Relaxed structures: Fd-3m PrMg2(111) on Fm-3m Au(111)

3 cells of PrMg2(111) on 13 of Au(111), with [1-21] along [3-41]; the film is strained by −1.5% and −1.5% in the plane and +1.2% along its normal. The learned potential PET-MAD placed the film on the substrate, for up to three pairs of terminations. DFT then relaxed up to 6 Å on each side of the interface, with the rest of the substrate held and the rest of the film rigid, and the same atoms of each slab alone.

The interface (65 Au, 36 Mg and 18 Pr atoms), relaxed in r2SCAN+rVV10:
119
Lattice="-2.9074 10.0714 0 -7.2684 -7.5535 0 0 0 38.4" pbc="T T F"
Au -7.267 -5.878 6.743
Au -5.813 -3.36 6.743
Au -7.267 -0.842 6.743
Au -4.359 -0.842 6.743
Au -1.452 -0.842 6.743
Au -8.721 1.676 6.743
Au -5.813 1.676 6.743
Au -2.906 1.676 6.743
Au -7.267 4.194 6.743
Au -4.359 4.194 6.743
Au -1.452 4.194 6.743
Au -5.813 6.711 6.743
Au -2.906 6.711 6.743
Au -5.814 -5.04 9.171
Au -7.268 -2.522 9.171
Au -4.361 -2.522 9.171
Au -8.722 -0.004 9.171
Au -5.814 -0.004 9.171
Au -2.907 -0.004 9.171
Au -7.268 2.514 9.171
Au -4.361 2.514 9.171
Au -1.454 2.514 9.171
Au -5.814 5.032 9.171
Au -2.907 5.032 9.171
Au -4.361 7.549 9.171
Au -2.907 10.067 9.171
Au -7.268 -4.196 11.542
Au -4.361 -4.196 11.542
Au -8.722 -1.679 11.542
Au -5.815 -1.679 11.542
Au -2.907 -1.679 11.542
Au -7.268 0.839 11.542
Au -4.361 0.839 11.542
Au -1.454 0.839 11.542
Au -8.722 3.357 11.542
Au -5.815 3.357 11.542
Au -2.907 3.357 11.542
Au -4.361 5.875 11.542
Au -2.907 8.393 11.542
Au -7.188 -0.878 13.849
Au -1.441 -0.763 13.844
Au -4.319 -0.893 13.903
Au -8.783 1.679 13.91
Au -5.86 1.683 13.899
Au -2.84 1.743 13.909
Au -4.425 4.163 13.853
Au -1.379 4.246 13.901
Au -5.779 6.651 13.907
Au -2.902 6.697 13.884
Au -7.261 -5.842 14.045
Au -5.763 -3.368 14.041
Au -7.283 4.16 14.047
Au -5.791 0.013 16.223
Au -2.92 0.02 16.235
Au -4.358 2.501 16.224
Au -8.538 -0.721 16.254
Au -3.64 5.262 16.265
Au -3.794 8.105 16.251
Au -5.799 -5.026 16.374
Au -3.89 -2.733 16.37
Au -7.727 2.227 16.386
Au -1.501 3.098 16.402
Au -6.614 -2.314 17.511
Au -0.472 0.491 17.5
Au -5.983 4.387 17.495
Mg -4.72 6.838 18.335
Mg -4.159 -0.904 18.404
Mg -9.173 0.694 18.351
Mg -5.981 1.548 18.401
Mg -2.936 1.902 18.405
Mg -2.085 5.108 18.357
Mg -7.419 -4.632 18.714
Mg -4.668 -3.825 18.707
Mg -8.245 3.459 18.717
Pr -5.244 4.2 20.44
Pr -6.791 -1.623 20.471
Pr -0.975 -0.036 20.463
Mg -3.384 -2.493 21.046
Mg -7.748 1.675 21.05
Mg -1.942 3.367 21.053
Pr -4.378 0.855 21.599
Pr -2.929 6.723 21.609
Pr -5.822 -5.022 21.844
Mg -7.994 -2.929 23.602
Mg -5.091 -2.083 23.607
Mg -2.179 -1.251 23.602
Mg -7.27 0.015 23.6
Mg -1.455 1.694 23.6
Mg -9.452 2.113 23.607
Mg -6.54 2.946 23.602
Mg -3.637 3.791 23.607
Mg -5.816 5.89 23.6
Pr -5.815 -5.02 25.53
Pr -4.361 0.855 25.53
Pr -2.907 6.73 25.53
Mg -6.787 -1.664 26.141
Mg -0.972 0.015 26.141
Mg -5.333 4.211 26.141
Pr -3.393 -2.506 26.747
Pr -7.755 1.69 26.747
Pr -1.94 3.369 26.747
Mg -7.022 -6.286 28.685
Mg -6.299 -3.344 28.683
Mg -8.477 -1.246 28.691
Mg -5.568 -0.412 28.685
Mg -2.662 0.433 28.691
Mg -4.845 2.531 28.683
Mg -7.023 4.629 28.691
Mg -4.115 5.463 28.685
Mg -3.391 8.406 28.683
Pr -3.39 -2.507 30.579
Pr -7.751 1.689 30.579
Pr -1.936 3.368 30.579
Mg -5.811 -5.02 31.331
Mg -4.357 0.855 31.331
Mg -2.904 6.73 31.331
Pr -6.774 -1.662 31.656
Pr -0.96 0.016 31.656
Pr -5.321 4.213 31.656

The strained slab of Fd-3m PrMg2(111) alone (36 Mg and 18 Pr atoms), relaxed in r2SCAN+rVV10:
54
Lattice="-2.9074 10.0714 0 -7.2684 -7.5535 0 0 0 26.88" pbc="T T F"
Mg -7.53 -4.606 6.884
Mg -4.593 -3.76 6.894
Mg -3.873 -0.849 6.895
Mg -8.954 0.436 6.895
Mg -6.077 1.269 6.884
Mg -3.139 2.115 6.895
Mg -8.234 3.347 6.895
Mg -2.419 5.026 6.895
Mg -4.623 7.144 6.884
Pr -6.77 -1.676 8.85
Pr -0.956 0.002 8.85
Pr -5.315 4.198 8.85
Mg -3.393 -2.51 9.399
Mg -7.754 1.687 9.4
Mg -1.939 3.365 9.399
Pr -5.831 -5.023 9.892
Pr -4.377 0.852 9.892
Pr -2.923 6.727 9.892
Mg -7.991 -2.932 11.924
Mg -5.089 -2.086 11.928
Mg -2.177 -1.253 11.924
Mg -7.268 0.013 11.921
Mg -1.453 1.691 11.921
Mg -9.45 2.111 11.928
Mg -6.538 2.943 11.924
Mg -3.635 3.789 11.928
Mg -5.814 5.888 11.921
Pr -5.812 -5.022 13.851
Pr -4.359 0.853 13.851
Pr -2.905 6.728 13.851
Mg -6.785 -1.666 14.463
Mg -0.97 0.013 14.463
Mg -5.331 4.209 14.463
Pr -3.391 -2.508 15.069
Pr -7.752 1.688 15.069
Pr -1.937 3.367 15.069
Mg -7.02 -6.289 17.007
Mg -6.296 -3.346 17.004
Mg -8.475 -1.248 17.012
Mg -5.566 -0.414 17.007
Mg -2.66 0.43 17.012
Mg -4.843 2.529 17.004
Mg -7.021 4.627 17.012
Mg -4.112 5.461 17.007
Mg -3.389 8.403 17.004
Pr -3.388 -2.509 18.901
Pr -7.749 1.687 18.901
Pr -1.934 3.366 18.901
Mg -5.809 -5.022 19.652
Mg -4.355 0.853 19.652
Mg -2.901 6.728 19.652
Pr -6.772 -1.664 19.978
Pr -0.957 0.014 19.978
Pr -5.318 4.211 19.978

The interface (65 Au, 36 Mg and 18 Pr atoms), relaxed in r2SCAN+rVV10:
119
Lattice="-2.9074 10.0714 0 -7.2684 -7.5535 0 0 0 38.4" pbc="T T F"
Au -7.267 -5.878 6.804
Au -5.813 -3.36 6.804
Au -7.267 -0.842 6.804
Au -4.359 -0.842 6.804
Au -1.452 -0.842 6.804
Au -8.721 1.676 6.804
Au -5.813 1.676 6.804
Au -2.906 1.676 6.804
Au -7.267 4.194 6.804
Au -4.359 4.194 6.804
Au -1.452 4.194 6.804
Au -5.813 6.711 6.804
Au -2.906 6.711 6.804
Au -5.814 -5.04 9.231
Au -7.268 -2.522 9.231
Au -4.361 -2.522 9.231
Au -8.722 -0.004 9.231
Au -5.814 -0.004 9.231
Au -2.907 -0.004 9.231
Au -7.268 2.514 9.231
Au -4.361 2.514 9.231
Au -1.454 2.514 9.231
Au -5.814 5.032 9.231
Au -2.907 5.032 9.231
Au -4.361 7.549 9.231
Au -2.907 10.067 9.231
Au -7.268 -4.196 11.602
Au -4.361 -4.196 11.602
Au -8.722 -1.679 11.602
Au -5.815 -1.679 11.602
Au -2.907 -1.679 11.602
Au -7.268 0.839 11.602
Au -4.361 0.839 11.602
Au -1.454 0.839 11.602
Au -8.722 3.357 11.602
Au -5.815 3.357 11.602
Au -2.907 3.357 11.602
Au -4.361 5.875 11.602
Au -2.907 8.393 11.602
Au -1.497 -0.831 13.895
Au -8.679 1.74 13.945
Au -5.788 6.657 13.908
Au -2.848 6.739 13.905
Au -7.25 -5.873 14.013
Au -5.812 -3.375 14.011
Au -4.426 -0.869 13.955
Au -5.791 1.678 14.021
Au -4.284 4.142 13.956
Au -1.416 4.174 14.016
Au -7.279 -0.837 14.059
Au -2.882 1.648 14.051
Au -7.232 4.203 14.053
Au -4.342 7.563 16.248
Au -4.197 -3.273 16.391
Au -0.71 0.195 16.388
Au -2.312 5.554 16.393
Au -3.386 -0.481 16.478
Au -8.856 0.676 16.485
Au -5.108 4.896 16.476
Au -6.024 -5.33 16.586
Au -6.909 -2.586 16.605
Au -6.149 0.085 16.556
Au -4.214 2.18 16.558
Au -6.953 2.812 16.58
Au -1.531 2.823 16.611
Mg -8.165 -0.886 18.618
Mg -2.38 0.898 18.614
Mg -6.82 5.016 18.615
Pr -4.866 -1.654 18.715
Pr -9.132 2.552 18.719
Pr -3.361 4.141 18.721
Pr -4.306 7.525 19.229
Pr -7.22 -4.204 19.299
Pr -5.761 1.66 19.292
Mg -4.299 -3.392 21.478
Mg -6.528 -1.258 21.533
Mg -3.561 -0.411 21.486
Mg -0.715 0.411 21.498
Mg -8.67 0.801 21.493
Mg -2.853 2.476 21.517
Mg -7.925 3.791 21.52
Mg -5.078 4.618 21.506
Mg -2.117 5.468 21.484
Pr -7.248 -4.204 23.385
Pr -5.792 1.676 23.385
Pr -4.336 7.549 23.367
Mg -4.787 -1.691 24.035
Mg -9.148 2.506 24.035
Mg -3.333 4.184 24.035
Pr -8.175 -0.853 24.641
Pr -2.361 0.825 24.641
Pr -6.722 5.022 24.641
Mg -6.725 -5.887 26.576
Mg -5.991 -2.954 26.572
Mg -3.091 -2.112 26.57
Mg -5.271 -0.013 26.576
Mg -7.452 2.084 26.57
Mg -4.537 2.921 26.572
Mg -1.637 3.763 26.57
Mg -3.817 5.862 26.576
Mg -3.084 8.796 26.572
Pr -8.182 -0.853 28.531
Pr -2.368 0.825 28.531
Pr -6.729 5.022 28.531
Mg -7.21 -4.213 29.088
Mg -5.757 1.661 29.088
Mg -4.303 7.536 29.088
Pr -4.792 -1.698 29.727
Pr -9.152 2.498 29.727
Pr -3.338 4.177 29.727
Mg -5.529 -4.63 31.584
Mg -7.701 -2.547 31.582
Mg -1.886 -0.869 31.582
Mg -6.963 0.405 31.586
Mg -4.075 1.245 31.584
Mg -1.148 2.083 31.586
Mg -6.247 3.328 31.582
Mg -5.509 6.28 31.586
Mg -2.621 7.12 31.584

The strained slab of Fd-3m PrMg2(111) alone (36 Mg and 18 Pr atoms), relaxed in r2SCAN+rVV10:
54
Lattice="-2.9074 10.0714 0 -7.2684 -7.5535 0 0 0 26.88" pbc="T T F"
Pr -4.829 -1.69 6.91
Pr -9.19 2.507 6.91
Pr -3.375 4.185 6.91
Mg -8.195 -0.857 7.26
Mg -2.381 0.822 7.26
Mg -6.742 5.018 7.26
Pr -7.24 -4.211 8.041
Pr -5.786 1.664 8.041
Pr -4.332 7.539 8.041
Mg -4.343 -3.368 9.872
Mg -6.516 -1.272 9.875
Mg -3.617 -0.43 9.872
Mg -0.701 0.407 9.875
Mg -8.704 0.828 9.872
Mg -2.89 2.507 9.872
Mg -7.978 3.767 9.872
Mg -5.062 4.603 9.875
Mg -2.163 5.445 9.872
Pr -7.271 -4.202 11.824
Pr -5.818 1.673 11.824
Pr -4.364 7.548 11.824
Mg -4.809 -1.692 12.423
Mg -9.17 2.504 12.423
Mg -3.355 4.183 12.423
Pr -8.198 -0.855 13.029
Pr -2.383 0.824 13.029
Pr -6.744 5.02 13.029
Mg -6.747 -5.889 14.965
Mg -6.014 -2.956 14.96
Mg -3.113 -2.114 14.958
Mg -5.294 -0.014 14.965
Mg -7.474 2.083 14.958
Mg -4.56 2.919 14.96
Mg -1.66 3.761 14.958
Mg -3.84 5.861 14.965
Mg -3.106 8.794 14.96
Pr -8.205 -0.855 16.919
Pr -2.39 0.824 16.919
Pr -6.751 5.02 16.919
Mg -7.233 -4.215 17.476
Mg -5.779 1.66 17.476
Mg -4.326 7.535 17.476
Pr -4.814 -1.7 18.116
Pr -9.175 2.497 18.116
Pr -3.36 4.175 18.116
Mg -5.551 -4.631 19.973
Mg -7.723 -2.549 19.97
Mg -1.909 -0.87 19.97
Mg -6.985 0.403 19.974
Mg -4.098 1.244 19.973
Mg -1.171 2.082 19.974
Mg -6.27 3.326 19.97
Mg -5.532 6.278 19.974
Mg -2.644 7.119 19.973
